Relaxed surfaces of W2N3 (P63/mmc)

Miller indices refer to the conventional cell with roughly a = 2.9 Å, c = 15.8 Å. A slab's termination, or an adsorbate's site, needn't be the most stable one. Unless it was free, the lattice is the bulk crystal's, which may come from another functional.

A (0001) slab (6 N and 4 W atoms), relaxed in RPBE:
10
Lattice="2.8946 0 0 -1.4473 2.5068 0 0 0 27.8726" pbc="T T F"
N 1.447 0.836 6.717
W 0 1.671 7.847
N 1.447 0.836 9.324
W 0 1.671 10.8
N 1.447 0.836 11.93
N 0 1.671 15.943
W 1.447 0.836 17.073
N 0 1.671 18.549
W 1.447 0.836 20.025
N 0 1.671 21.155

A (0001) slab with H added as an adsorbate (1 H, 18 N and 12 W atoms), relaxed in RPBE with the first 21 atoms held:
31
Lattice="0 5.0135 0 -4.3419 2.5068 0 0 0 27.8726" pbc="T T F"
N -1.447 0.836 5.467
N -2.895 3.342 5.467
N 0 3.342 5.467
W -2.895 1.671 6.597
W 0 1.671 6.597
W -1.447 4.178 6.597
N -1.447 0.836 8.074
N -2.895 3.342 8.074
N 0 3.342 8.074
W -2.895 1.671 9.55
W 0 1.671 9.55
W -1.447 4.178 9.55
N -1.447 0.836 10.68
N -2.895 3.342 10.68
N 0 3.342 10.68
N -2.895 1.671 14.693
N 0 1.671 14.693
N -1.447 4.178 14.693
W -1.447 0.836 15.823
W -2.895 3.342 15.823
W 0 3.342 15.823
N 0 1.671 17.306
N -1.447 4.178 17.306
N -2.895 1.671 17.355
W -1.421 0.821 18.749
W -0.026 3.327 18.749
W -2.895 3.372 18.749
N 0 1.671 19.917
N -1.447 4.178 19.917
N -2.895 1.671 19.962
H -2.895 1.671 20.981

A (0001) slab with OH added as an adsorbate (1 H, 18 N, 1 O and 12 W atoms), relaxed in RPBE with the first 21 atoms held:
32
Lattice="0 5.0135 0 -4.3419 2.5068 0 0 0 27.8726" pbc="T T F"
N -1.447 0.836 5.467
N -2.895 3.342 5.467
N 0 3.342 5.467
W -2.895 1.671 6.597
W 0 1.671 6.597
W -1.447 4.178 6.597
N -1.447 0.836 8.074
N -2.895 3.342 8.074
N 0 3.342 8.074
W -2.895 1.671 9.55
W 0 1.671 9.55
W -1.447 4.178 9.55
N -1.447 0.836 10.68
N -2.895 3.342 10.68
N 0 3.342 10.68
N -2.895 1.671 14.693
N 0 1.671 14.693
N -1.447 4.178 14.693
W -1.447 0.836 15.823
W -2.895 3.342 15.823
W 0 3.342 15.823
N -0.05 1.709 17.232
N -1.397 4.216 17.232
N -2.895 6.603 17.248
W -1.418 0.846 18.655
W -0.029 3.352 18.655
N -0.055 1.697 19.941
N -1.392 4.204 19.941
N -2.895 6.517 19.951
W -2.895 3.28 20.492
O -2.895 3.211 22.418
H -2.895 4.055 22.898

A (0001) slab (18 N and 12 W atoms), relaxed in RPBE with the first 21 atoms held:
30
Lattice="0 5.0135 0 -4.3419 2.5068 0 0 0 27.8726" pbc="T T F"
N -1.447 0.836 5.467
N -2.895 3.342 5.467
N 0 3.342 5.467
W -2.895 1.671 6.597
W 0 1.671 6.597
W -1.447 4.178 6.597
N -1.447 0.836 8.074
N -2.895 3.342 8.074
N 0 3.342 8.074
W -2.895 1.671 9.55
W 0 1.671 9.55
W -1.447 4.178 9.55
N -1.447 0.836 10.68
N -2.895 3.342 10.68
N 0 3.342 10.68
N -2.895 1.671 14.693
N 0 1.671 14.693
N -1.447 4.178 14.693
W -1.447 0.836 15.823
W -2.895 3.342 15.823
W 0 3.342 15.823
N -0.068 1.711 17.217
N -1.379 4.217 17.217
N -2.895 6.607 17.217
W -1.447 0.836 18.701
W 0 3.343 18.701
W -2.895 3.344 19.923
N -0.154 1.761 19.993
N -1.294 4.268 19.993
N -2.895 6.508 19.993
